Relaxed structures from a DFT study of Ta on In's site in InAl7N8 (Cm)

They can include metastable forms and reference structures, such as a clean host or a free molecule. Learned potentials proposed many of the starting structures, and made any amorphous part.

A periodic cell (Al28In3N32Ta, charge +2), relaxed in r2SCAN:
64
Lattice="-5.0701 6.3149 5.4776 5.0701 6.3149 -5.4776 -5.1002 6.3149 -5.4806" pbc="T T T"
Al -0.013 11.044 -8.167
N -0.727 9.486 -7.455
Al -2.613 9.48 -7.313
Al -2.521 12.63 -7.302
N -0.593 12.63 -7.295
Al -2.613 15.78 -7.313
N -3.167 6.315 -5.471
N 1.932 6.315 -5.451
Ta 5.046 6.313 -5.47
Al -5.095 9.506 -5.474
N -3.163 9.477 -5.456
In -0.008 9.479 -5.487
N 2.117 9.462 -5.465
In -5.091 12.63 -5.482
N -2.978 12.63 -5.476
Al -5.094 15.753 -5.475
N -3.163 15.782 -5.456
Al -0.038 6.315 -5.449
Al -0.023 12.63 -5.431
N -0.693 7.777 -4.483
N -5.708 7.902 -4.534
Al -2.557 7.932 -4.505
Al 2.493 7.895 -4.522
N -5.748 10.922 -4.465
Al -2.545 11.064 -4.523
Al -2.545 14.195 -4.523
N -5.748 14.338 -4.465
N -5.709 17.356 -4.532
N -0.664 11.171 -4.446
N -3.187 4.716 -2.713
Al -0.023 4.763 -2.733
N 1.904 4.756 -2.726
Al -5.084 7.9 -2.69
N -3.187 7.914 -2.713
Al -0.023 7.866 -2.733
N 1.904 7.874 -2.726
Al -5.1 11.03 -2.723
N -3.175 11.042 -2.707
Al 0.007 11.03 -2.731
Al -5.1 14.23 -2.723
N -3.175 14.217 -2.707
N -0.714 6.315 -1.961
N -5.797 9.458 -1.978
Al -7.592 12.63 -1.869
Al -2.5 3.154 -1.822
N -0.576 3.161 -1.818
Al -2.597 6.315 -1.819
Al -2.499 9.476 -1.822
N -0.576 9.469 -1.818
N -5.685 12.63 -1.81
Al -2.645 12.63 -1.827
N -0.665 12.63 -1.828
N -3.144 6.315 0.029
In -5.079 9.466 -0.01
N -2.954 9.483 0.013
Al -2.528 4.734 0.951
N -5.735 7.774 1.031
Al -2.528 7.896 0.951
Al -7.628 11.013 0.972
Al -2.577 11.049 0.956
N -5.764 11.168 0.995
Al -5.063 7.914 2.746
N -3.167 4.751 2.767
N -3.167 7.879 2.768

A periodic cell (Al28In3N32Ta), relaxed in r2SCAN:
64
Lattice="-5.0701 6.3149 5.4776 5.0701 6.3149 -5.4776 -5.1002 6.3149 -5.4806" pbc="T T T"
Al -0.057 11.097 -8.195
N -0.728 9.503 -7.453
Al -2.616 9.499 -7.304
Al -2.521 12.641 -7.284
Al -2.615 15.781 -7.303
N -0.597 12.64 -7.22
Al -0.058 6.325 -5.46
N 1.872 6.325 -5.465
N -3.143 9.495 -5.451
In -0.002 9.481 -5.491
N 2.116 9.45 -5.463
In -5.102 12.635 -5.469
N -2.985 12.641 -5.456
N -3.149 15.788 -5.45
Al -5.114 15.939 -5.463
N -0.687 7.789 -4.475
Al -2.558 7.932 -4.526
Al 2.527 7.856 -4.503
N -5.729 10.878 -4.499
Al -2.544 11.068 -4.521
Al -2.544 14.213 -4.52
N -5.731 14.392 -4.497
N -5.775 17.463 -4.452
N -5.781 7.817 -4.442
N -0.657 11.164 -4.443
Al -5.092 11.01 -2.756
Al -5.092 14.268 -2.754
N -3.205 4.738 -2.72
Al -0.036 4.781 -2.72
N 1.876 4.774 -2.701
Al -5.127 7.869 -2.714
N -3.204 7.915 -2.72
Al -0.036 7.872 -2.719
N 1.875 7.879 -2.7
N -3.18 11.04 -2.712
Al -0.004 11.019 -2.71
N -3.18 14.239 -2.711
N -5.797 9.462 -1.971
N -0.716 12.635 -1.957
N -0.734 6.327 -1.949
Al -7.528 12.639 -1.908
N -5.644 12.639 -1.863
Al -2.511 3.176 -1.825
N -0.608 3.203 -1.834
Al -2.612 6.326 -1.824
Al -2.509 9.476 -1.824
N -0.603 9.454 -1.829
Al -2.654 12.639 -1.826
Al -0.009 3.007 0.01
N -3.128 6.324 0.04
In -5.071 9.483 -0.009
N -2.952 9.513 0.016
N -8.053 12.639 -0.048
Al -5.087 6.325 0.08
Al -2.505 4.716 0.94
Al -2.507 7.931 0.941
N -5.727 7.8 1.038
Al -7.628 11.034 0.954
Al -2.541 11.109 0.973
N -5.758 11.177 1.002
N -3.154 4.757 2.757
Al -5.075 7.947 2.775
N -3.154 7.893 2.757
Ta -4.898 6.332 5.232

A periodic cell (Al28In3N32Ta, atomic moments summing to 1.2 μB), relaxed in r2SCAN:
64
Lattice="-5.0701 6.3149 5.4776 5.0701 6.3149 -5.4776 -5.1002 6.3149 -5.4806" pbc="T T T"
Al -0.037 11.07 -8.219
N -0.726 9.495 -7.461
Al -2.611 9.494 -7.317
Al -2.517 12.641 -7.292
N -0.595 12.632 -7.258
Al -2.613 15.794 -7.297
N 1.924 6.329 -5.459
N -3.139 9.497 -5.459
In -0.005 9.474 -5.504
N 2.112 9.466 -5.468
In -5.088 12.616 -5.478
N -2.972 12.645 -5.461
Al -0.037 6.324 -5.449
Al -5.103 15.847 -5.441
N -3.154 15.795 -5.447
N -0.681 7.787 -4.473
Al -2.562 7.912 -4.544
Al 2.52 7.897 -4.502
N -5.734 10.885 -4.489
Al -2.54 11.064 -4.528
N -0.657 11.161 -4.467
Al -2.533 14.218 -4.513
N -5.732 14.343 -4.491
N -5.724 17.378 -4.498
N -5.766 7.903 -4.42
N -3.198 4.737 -2.718
Al -0.027 4.783 -2.736
N 1.895 4.777 -2.719
Al -5.105 7.895 -2.686
N -3.191 7.921 -2.721
Al -0.028 7.879 -2.722
N 1.888 7.887 -2.702
Al -5.108 11.018 -2.74
N -3.194 11.036 -2.724
Al 0.002 11.016 -2.747
Al -5.107 14.246 -2.743
N -3.192 14.236 -2.712
N -0.722 6.33 -1.956
N -0.75 12.574 -1.956
N -5.798 9.471 -1.946
Al -2.511 3.178 -1.832
N -0.608 3.212 -1.844
Al -2.606 6.324 -1.83
Al -2.503 9.481 -1.831
N -0.583 9.47 -1.817
N -5.665 12.635 -1.831
Al -2.667 12.631 -1.844
Al -7.581 12.661 -1.845
Al 0.005 3.059 -0.009
N -3.134 6.322 0.028
In -5.066 9.477 0.018
N -2.946 9.501 0.004
N -8.125 12.637 -0.01
Al -5.089 6.326 0.062
Al -2.51 4.73 0.944
Al -2.508 7.916 0.935
Al -7.643 11.065 0.948
Al -2.509 11.079 0.959
N -5.757 11.182 0.997
N -5.718 7.785 1.061
N -3.135 7.902 2.734
N -3.16 4.764 2.763
Al -5.05 7.919 2.818
Ta -5.075 6.448 5.291

A periodic cell (Al28In3N32Ta, charge -2, atomic moments summing to 1 μB), relaxed in r2SCAN:
64
Lattice="-5.0701 6.3149 5.4776 5.0701 6.3149 -5.4776 -5.1002 6.3149 -5.4806" pbc="T T T"
Al -0.057 11.081 -8.208
N -0.715 9.501 -7.434
Al -2.596 9.49 -7.31
Al -2.509 12.633 -7.275
Al -2.599 15.774 -7.304
N -0.589 12.629 -7.208
Al -0.108 6.317 -5.464
N 2.111 9.429 -5.482
In -0.005 9.49 -5.464
In -5.078 12.61 -5.47
Al -5.082 15.968 -5.496
N -2.961 6.309 -5.413
N 1.832 6.315 -5.44
N -3.094 9.502 -5.446
N -2.957 12.635 -5.443
N -3.112 15.769 -5.441
N -0.681 7.788 -4.465
Al -2.563 7.906 -4.524
Al 2.533 7.852 -4.504
N -5.699 10.835 -4.54
Al -2.518 11.063 -4.492
Al -2.515 14.202 -4.484
N -5.7 14.387 -4.536
N -5.769 17.408 -4.45
N -5.788 7.841 -4.423
N -0.627 11.167 -4.391
Al -5.148 10.996 -2.766
Al -5.147 14.253 -2.762
N -3.214 4.73 -2.709
Al -0.032 4.777 -2.726
N 1.886 4.776 -2.696
Al -5.126 7.867 -2.718
N -3.208 7.908 -2.71
Al -0.033 7.87 -2.72
N 1.88 7.863 -2.688
N -3.243 11.019 -2.721
N -3.241 14.241 -2.715
Al 0.042 11.061 -2.605
N -0.726 6.324 -1.951
N -0.926 12.606 -1.966
N -0.638 3.239 -1.864
N -5.789 9.443 -1.94
N -5.705 12.626 -1.862
Al -2.522 3.162 -1.838
Al -2.609 6.317 -1.831
N -0.62 9.427 -1.844
Al -2.518 9.478 -1.84
Al -7.689 12.638 -1.839
Al -2.756 12.627 -1.819
Al 0.034 2.907 -0.054
N -3.109 6.312 0.03
In -5.068 9.45 0.031
N -2.95 9.514 -0.007
Al -5.071 6.319 0.115
Al -2.468 4.686 0.914
Al -2.47 7.936 0.911
Al -7.625 11.041 0.965
Al -2.525 11.094 0.966
N -5.748 11.161 1.008
N -5.694 7.776 1.114
N -3.092 4.699 2.695
N -3.079 7.938 2.684
Al -5.018 7.894 2.928
Ta -4.952 6.35 5.133

A periodic cell (Al28In3N32Ta, charge -4), relaxed in r2SCAN:
64
Lattice="-5.0701 6.3149 5.4776 5.0701 6.3149 -5.4776 -5.1002 6.3149 -5.4806" pbc="T T T"
Al 0.098 11.043 -8.15
N -0.702 9.489 -7.478
Al -2.47 12.63 -7.456
Al -2.589 9.539 -7.369
Al -2.588 15.72 -7.37
N -0.534 12.63 -7.255
In -0.045 9.395 -5.47
Al -4.967 9.491 -5.483
N -3.059 9.625 -5.541
In -5.01 12.63 -5.471
N -2.903 12.63 -5.525
N -3.058 15.634 -5.543
Al -4.966 15.768 -5.484
Al -0.65 6.314 -5.431
Ta 4.577 6.314 -5.384
N 2.08 9.412 -5.413
Al 2.384 7.604 -4.688
Al -2.859 7.924 -4.516
N -4.864 7.979 -4.487
N -5.725 10.902 -4.517
Al -2.474 11.094 -4.522
N -0.603 11.161 -4.46
Al -2.475 14.165 -4.522
N -5.725 14.358 -4.517
N -4.86 17.28 -4.488
N -0.92 7.883 -4.375
N 1.845 4.758 -2.765
N 1.846 7.871 -2.767
Al -5.088 11.051 -2.752
Al -5.088 14.21 -2.753
Al -0.066 4.741 -2.743
Al -4.972 7.901 -2.672
Al -0.066 7.888 -2.743
N -3.165 11.058 -2.723
Al 0.037 11.062 -2.713
N -3.166 14.202 -2.723
N -3.095 4.7 -2.504
N -3.096 7.93 -2.507
N -5.771 9.456 -2.001
N -5.803 12.63 -2.009
N -0.526 12.63 -1.962
N -0.666 6.315 -1.926
Al -7.682 12.63 -1.896
N -0.545 3.133 -1.789
N -0.544 9.497 -1.79
Al -2.458 3.079 -1.743
Al -2.532 6.315 -1.743
Al -2.458 9.551 -1.743
Al -2.603 12.629 -1.557
N -7.854 12.63 -0.07
In -5.116 9.55 0.008
N -3.871 12.629 -0.018
Al -5.039 6.315 0.066
N -3.091 6.315 0.102
N -2.992 9.532 0.064
Al -2.686 11.339 0.789
Al -2.51 4.674 0.952
N -5.673 7.783 1.018
Al -2.51 7.956 0.952
Al -7.931 11.021 0.962
N -5.991 11.062 1.103
N -3.146 4.691 2.734
N -3.146 7.939 2.734
Al -5.033 7.884 2.764

A periodic cell (Al28In3N32Ta, charge -3, atomic moments summing to 0.5 μB), relaxed in r2SCAN:
64
Lattice="-5.0701 6.3149 5.4776 5.0701 6.3149 -5.4776 -5.1002 6.3149 -5.4806" pbc="T T T"
Al 0.108 11.041 -8.139
N -0.701 9.491 -7.475
Al -2.588 9.533 -7.369
Al -2.489 12.63 -7.396
Al -2.588 15.726 -7.369
N -0.55 12.63 -7.268
In -0.052 9.406 -5.467
Al -4.965 9.49 -5.476
N -3.057 9.617 -5.54
In -5.029 12.63 -5.458
N -2.92 12.63 -5.507
N -3.057 15.642 -5.54
Al -4.965 15.769 -5.476
Al -0.612 6.315 -5.448
Ta 4.602 6.315 -5.393
N 2.08 9.411 -5.421
Al 2.372 7.635 -4.683
Al -2.845 7.915 -4.518
N -4.867 7.968 -4.479
N -5.731 10.896 -4.512
Al -2.48 11.088 -4.524
N -0.609 11.17 -4.452
Al -2.48 14.172 -4.524
N -5.731 14.364 -4.512
N -4.866 17.291 -4.479
N -0.892 7.867 -4.384
N 1.869 4.771 -2.776
N 1.869 7.858 -2.776
Al -5.095 11.04 -2.753
Al -5.095 14.22 -2.753
Al -0.058 4.745 -2.741
Al -4.962 7.904 -2.661
Al -0.058 7.885 -2.741
N -3.168 11.05 -2.723
Al 0.024 11.06 -2.707
N -3.168 14.21 -2.723
N -3.087 4.705 -2.515
N -3.087 7.924 -2.516
N -5.771 9.454 -1.997
N -5.783 12.63 -2.001
N -0.654 6.315 -1.923
Al -7.66 12.63 -1.893
N -0.611 12.63 -1.925
Al -2.458 3.101 -1.752
N -0.543 3.134 -1.786
Al -2.458 9.529 -1.752
N -0.543 9.496 -1.786
Al -2.521 6.315 -1.746
Al -2.663 12.63 -1.641
N -7.862 12.63 -0.075
In -5.122 9.538 0.01
N -3.808 12.63 -0.049
Al -5.042 6.315 0.061
N -3.095 6.315 0.094
N -2.99 9.534 0.056
Al -2.698 11.309 0.794
Al -2.516 4.677 0.951
N -5.679 7.775 1.026
Al -2.516 7.953 0.951
Al -7.915 11.029 0.959
N -5.963 11.078 1.094
N -3.159 4.704 2.738
N -3.159 7.926 2.738
Al -5.046 7.885 2.771

A periodic cell (Al28In3N32Ta, charge -1, atomic moments summing to 0.6 μB), relaxed in r2SCAN:
64
Lattice="-5.0701 6.3149 5.4776 5.0701 6.3149 -5.4776 -5.1002 6.3149 -5.4806" pbc="T T T"
Al -0.052 11.09 -8.229
N -0.709 9.505 -7.463
Al -2.592 9.514 -7.329
Al -2.514 12.65 -7.285
Al -2.622 15.798 -7.289
N -0.593 12.637 -7.228
Al -0.074 6.323 -5.463
N 1.864 6.326 -5.453
N -3.108 9.508 -5.464
In -0.001 9.477 -5.503
N 2.113 9.451 -5.463
In -5.088 12.589 -5.477
N -2.969 12.65 -5.454
N -2.98 6.319 -5.449
N -3.147 15.793 -5.435
Al -5.11 15.894 -5.449
N -0.68 7.793 -4.469
Al -2.552 7.932 -4.526
Al 2.524 7.866 -4.502
N -5.728 10.841 -4.508
Al -2.54 11.069 -4.525
N -0.654 11.158 -4.458
Al -2.52 14.212 -4.489
N -5.705 14.354 -4.523
N -5.746 17.398 -4.49
N -5.783 7.832 -4.425
Al -5.127 11.006 -2.753
Al -5.117 14.25 -2.76
N -3.211 4.741 -2.712
Al -0.03 4.796 -2.741
N 1.891 4.796 -2.715
Al -5.126 7.883 -2.704
N -3.204 7.923 -2.717
Al -0.029 7.882 -2.72
N 1.88 7.891 -2.692
N -3.22 11.029 -2.731
Al -0.023 11.027 -2.724
N -3.205 14.237 -2.703
N -0.729 6.339 -1.956
N -0.632 3.259 -1.868
N -5.808 9.461 -1.94
N -0.829 12.536 -1.944
N -5.685 12.639 -1.855
Al -7.622 12.702 -1.859
Al -2.513 3.182 -1.831
Al -2.611 6.326 -1.83
Al -2.517 9.488 -1.836
N -0.598 9.46 -1.825
Al -2.697 12.62 -1.824
Al 0.018 2.945 -0.062
N -3.122 6.321 0.031
In -5.069 9.454 0.033
N -2.949 9.517 -0.01
Al -5.082 6.33 0.091
Al -2.5 4.715 0.944
Al -2.48 7.937 0.907
Al -7.628 11.052 0.97
Al -2.507 11.099 0.954
N -5.753 11.175 0.992
N -5.701 7.776 1.114
N -3.076 7.957 2.678
N -3.171 4.769 2.765
Al -5.007 7.906 2.925
Ta -4.921 6.458 5.188

A periodic cell (Al28In3N32Ta, charge -1, atomic moments summing to 1.7 μB), relaxed in r2SCAN:
64
Lattice="-5.0701 6.3149 5.4776 5.0701 6.3149 -5.4776 -5.1002 6.3149 -5.4806" pbc="T T T"
Al -0.032 11.074 -8.209
N -0.722 9.508 -7.439
Al -2.601 9.494 -7.31
Al -2.504 12.64 -7.288
N -0.585 12.64 -7.251
Al -2.601 15.786 -7.31
Al -0.089 6.325 -5.453
Al -5.079 9.379 -5.487
N -3.123 9.496 -5.45
In 0.002 9.494 -5.475
N 2.118 9.452 -5.478
In -5.076 12.639 -5.481
N -2.959 12.64 -5.458
N -3.123 15.784 -5.45
Al -5.079 15.9 -5.487
N -2.984 6.325 -5.399
N 1.862 6.325 -5.446
N -0.674 7.801 -4.469
N -5.742 7.914 -4.472
Al -2.556 7.909 -4.512
Al 2.544 7.877 -4.52
N -5.721 10.903 -4.515
Al -2.527 11.067 -4.504
Al -2.527 14.214 -4.504
N -5.722 14.376 -4.515
N -5.743 17.365 -4.472
N -0.638 11.172 -4.418
N -3.192 4.726 -2.703
Al -0.019 4.771 -2.73
N 1.901 4.777 -2.708
Al -5.102 7.89 -2.731
N -3.192 7.924 -2.702
Al -0.019 7.878 -2.729
N 1.901 7.873 -2.708
Al -5.141 11.022 -2.749
N -3.232 11.031 -2.721
N -3.232 14.248 -2.721
Al -5.141 14.257 -2.75
Al 0.034 11.071 -2.647
N -0.713 6.325 -1.961
N -5.792 9.456 -1.961
N -0.902 12.639 -1.991
Al -2.507 3.162 -1.833
N -0.6 3.202 -1.843
Al -2.6 6.325 -1.831
N -0.6 9.448 -1.843
Al -2.507 9.488 -1.833
Al -7.687 12.64 -1.809
N -5.7 12.64 -1.842
Al -2.746 12.639 -1.832
N -3.124 6.325 0.024
In -5.068 9.47 0.003
N -2.952 9.512 0
Al -5.082 6.324 0.079
Al -2.494 4.72 0.923
Al -2.494 7.929 0.923
Al -7.626 11.057 0.965
Al -2.526 11.088 0.958
N -5.744 11.164 1.008
N -5.708 7.792 1.06
N -3.112 4.723 2.711
N -3.112 7.927 2.711
Al -5.035 7.894 2.831
Ta -5.03 6.325 5.204

A periodic cell (Al28In3N32Ta, charge +1, atomic moments summing to 0.7 μB), relaxed in r2SCAN:
64
Lattice="-5.0701 6.3149 5.4776 5.0701 6.3149 -5.4776 -5.1002 6.3149 -5.4806" pbc="T T T"
Al -0.008 11.032 -8.197
N -0.722 9.481 -7.456
Al -2.607 9.475 -7.312
Al -2.505 12.629 -7.312
N -0.58 12.63 -7.314
Al -2.606 15.785 -7.311
N 1.959 6.315 -5.452
Ta 4.997 6.322 -5.458
Al -5.079 9.515 -5.476
N -3.144 9.481 -5.457
In 0.001 9.477 -5.492
N 2.122 9.468 -5.465
In -5.075 12.63 -5.492
N -2.962 12.63 -5.481
Al -5.078 15.747 -5.475
N -3.144 15.779 -5.457
N -3.116 6.316 -5.423
Al -0.026 6.314 -5.447
Al -0.017 12.629 -5.441
N -0.675 7.78 -4.483
Al -2.552 7.902 -4.508
Al 2.533 7.904 -4.521
N -5.693 7.982 -4.533
N -5.742 10.938 -4.473
Al -2.532 11.059 -4.526
N -0.653 11.168 -4.458
Al -2.532 14.201 -4.526
N -5.742 14.321 -4.473
N -5.692 17.278 -4.538
N -3.177 4.711 -2.705
Al -0.011 4.758 -2.739
N 1.915 4.754 -2.727
Al -5.077 7.912 -2.715
N -3.177 7.918 -2.705
Al -0.011 7.871 -2.738
N 1.915 7.875 -2.727
Al -5.103 11.036 -2.727
N -3.182 11.034 -2.716
Al 0.003 11.06 -2.724
Al -5.102 14.223 -2.727
N -3.181 14.224 -2.715
N -0.705 6.314 -1.969
N -5.791 9.464 -1.976
N -0.72 12.626 -1.892
Al -2.491 3.153 -1.823
N -0.566 3.161 -1.826
Al -2.592 6.314 -1.825
Al -2.49 9.476 -1.823
N -0.566 9.467 -1.827
Al -7.617 12.631 -1.806
N -5.68 12.63 -1.807
Al -2.632 12.629 -1.843
N -3.14 6.314 0.026
In -5.068 9.468 -0.011
N -2.947 9.476 0.012
Al -2.522 4.739 0.956
N -5.724 7.776 1.02
Al -2.521 7.89 0.955
Al -7.625 11.043 0.97
Al -2.532 11.041 0.956
N -5.746 11.165 0.995
N -3.162 4.756 2.773
Al -5.066 7.881 2.755
N -3.162 7.875 2.771

A periodic cell (Al28In3N32Ta, atomic moments summing to 1.3 μB), relaxed in r2SCAN:
64
Lattice="-5.0701 6.3149 5.4776 5.0701 6.3149 -5.4776 -5.1002 6.3149 -5.4806" pbc="T T T"
Al -0.027 11.022 -8.17
N -0.751 9.471 -7.418
Al -2.635 9.474 -7.29
Al -2.527 12.628 -7.298
N -0.603 12.629 -7.284
Al -2.635 15.782 -7.29
Ta 4.772 6.312 -5.466
In -0.026 9.454 -5.463
In -5.091 12.628 -5.473
N -2.979 12.628 -5.46
N -3.184 6.314 -5.437
Al -0.051 6.314 -5.428
N 1.953 6.313 -5.444
Al -5.104 9.491 -5.433
N -3.172 9.485 -5.439
N 2.09 9.468 -5.45
Al -0.044 12.628 -5.423
Al -5.104 15.765 -5.433
N -3.172 15.772 -5.44
N -0.721 7.768 -4.456
Al -2.624 7.868 -4.518
Al 2.542 7.911 -4.491
N -5.768 10.946 -4.457
Al -2.553 11.051 -4.509
N -0.675 11.155 -4.452
Al -2.553 14.206 -4.509
N -5.768 14.31 -4.457
N -5.73 8.04 -4.441
N -5.73 17.215 -4.44
N -3.195 4.712 -2.683
Al -0.048 4.755 -2.717
N 1.875 4.754 -2.701
Al -5.097 7.919 -2.693
N -3.195 7.915 -2.683
Al -0.047 7.871 -2.717
N 1.876 7.873 -2.701
Al -5.137 11.033 -2.708
N -3.216 11.03 -2.703
Al -0.015 11.058 -2.714
Al -5.136 14.223 -2.707
N -3.215 14.226 -2.703
N -0.742 12.628 -1.972
N -0.733 6.313 -1.943
N -5.821 9.47 -1.94
Al -2.516 3.151 -1.805
N -0.593 3.154 -1.801
Al -2.619 6.313 -1.807
Al -2.515 9.476 -1.805
N -0.593 9.471 -1.8
Al -7.663 12.628 -1.771
N -5.711 12.628 -1.788
Al -2.638 12.628 -1.846
N -3.167 6.313 0.044
In -5.097 9.487 0.015
N -2.981 9.473 0.028
Al -2.545 4.736 0.97
N -5.745 7.786 1.026
Al -2.545 7.89 0.969
Al -2.529 11.031 0.987
Al -7.694 11.073 0.959
N -5.791 11.174 1.021
N -3.183 4.747 2.779
Al -5.085 7.883 2.763
N -3.182 7.88 2.778

A periodic cell (Al56In7N64Ta, charge +2), relaxed in r2SCAN:
128
Lattice="-10.1702 -6.3149 -0.003 10.1702 -6.3149 0.003 0.0301 -6.3149 10.9582" pbc="T T T"
In -5.08 -9.46 -0.001
N -2.955 -9.478 0.011
N 1.924 -9.471 0.025
Al -0.006 -9.439 0.008
N -8.255 -6.315 0.005
Al -5.099 -6.315 0.035
N -3.155 -6.315 0.026
In 0.016 -6.316 0.001
N 2.127 -6.315 0.006
Al 5.046 -6.315 0.036
N 7.036 -6.315 0.03
Ta 10.13 -6.314 0.005
In -5.08 -3.17 -0.001
N -2.955 -3.152 0.012
Al -0.006 -3.193 0.007
N 1.924 -3.159 0.025
Al -2.591 -11.048 0.961
N -0.621 -11.044 0.955
Al 2.529 -11.014 0.979
N -0.655 -8.019 1.015
Al -7.641 -7.931 0.977
Al -2.535 -7.893 0.96
Al 2.558 -7.885 0.962
Al 7.579 -7.897 0.965
N -5.781 -7.766 1.002
N 4.44 -7.786 1.016
N -5.781 -4.864 1.002
N 4.44 -4.844 1.016
Al -2.535 -4.736 0.96
Al 2.558 -4.746 0.962
N -0.655 -4.612 1.015
N -0.621 -1.586 0.954
Al 0.001 -14.222 2.8
N -3.17 -11.07 2.759
Al 5.066 -11.074 2.756
Al 0.001 -11.037 2.799
N 1.897 -11.033 2.767
N -8.274 -7.912 2.763
Al -5.104 -7.871 2.753
N -3.187 -7.876 2.756
Al 0 -7.909 2.759
N 1.912 -7.912 2.762
Al 5.073 -7.876 2.766
N 7.001 -7.875 2.763
N -3.187 -4.754 2.756
Al 5.073 -4.754 2.765
Al 0 -4.722 2.759
N 1.912 -4.719 2.762
N -0.716 -9.476 3.505
N -5.803 -6.315 3.52
N 4.378 -6.315 3.525
N -0.715 -3.154 3.505
Al -2.502 -12.629 3.664
N -0.578 -12.63 3.658
Al 2.489 -12.63 3.666
Al -7.577 -9.481 3.66
N -5.659 -9.47 3.658
Al -2.608 -9.467 3.654
Al 2.592 -9.463 3.664
N 4.511 -9.475 3.661
Al 7.562 -9.477 3.657
Al -2.503 -6.315 3.653
N -0.577 -6.315 3.662
Al 2.49 -6.315 3.655
N -2.957 -12.63 5.486
Al -0.011 -12.63 5.524
N 1.936 -12.63 5.507
N -8.048 -9.472 5.484
Al -5.095 -9.471 5.513
N -3.14 -9.471 5.506
In 0.012 -9.467 5.473
N 2.123 -9.473 5.487
Al 5.075 -9.473 5.516
N 7.03 -9.473 5.508
In -5.068 -6.315 5.474
N -2.954 -6.315 5.485
Al -0.004 -6.315 5.513
N 1.943 -6.315 5.506
In 5.102 -6.315 5.481
In 0.012 -3.163 5.473
Al -2.526 -14.206 6.435
Al 2.565 -14.209 6.434
Al -2.526 -11.053 6.435
Al 2.565 -11.051 6.434
Al 7.644 -11.053 6.432
Al -7.605 -11.048 6.421
Al -2.527 -7.891 6.429
Al 2.565 -7.896 6.424
N -0.645 -14.1 6.492
N -0.645 -11.159 6.492
N -5.731 -10.938 6.494
N 4.444 -10.937 6.495
N -5.727 -8.007 6.493
N 4.439 -8.006 6.497
N -0.645 -7.77 6.508
N -0.646 -4.859 6.509
Al 0.027 -17.342 8.222
N -3.17 -14.225 8.247
Al 0.011 -14.183 8.229
N 1.924 -14.188 8.244
N -8.248 -11.063 8.243
Al 0.011 -11.077 8.229
N 1.924 -11.072 8.244
Al -5.085 -11.034 8.235
N -3.17 -11.034 8.247
Al 5.091 -11.032 8.234
N 7.02 -11.038 8.25
Al -5.079 -7.912 8.231
N -3.15 -7.907 8.247
Al 0.027 -7.918 8.221
N 1.922 -7.882 8.246
Al 5.085 -7.911 8.238
N -0.689 -12.63 9.007
N -5.772 -9.471 9.004
N 4.398 -9.473 9.007
Al -2.481 -15.781 9.129
N -0.557 -15.787 9.146
Al 2.515 -15.774 9.127
Al -7.576 -12.63 9.086
Al -2.578 -12.63 9.128
Al 2.617 -12.63 9.13
N 4.545 -12.63 9.147
Al 7.539 -12.63 9.132
Al -2.481 -9.479 9.129
N -0.556 -9.472 9.146
Al 2.516 -9.486 9.127
N -0.644 -6.315 9.127
N -5.675 -12.63 9.162
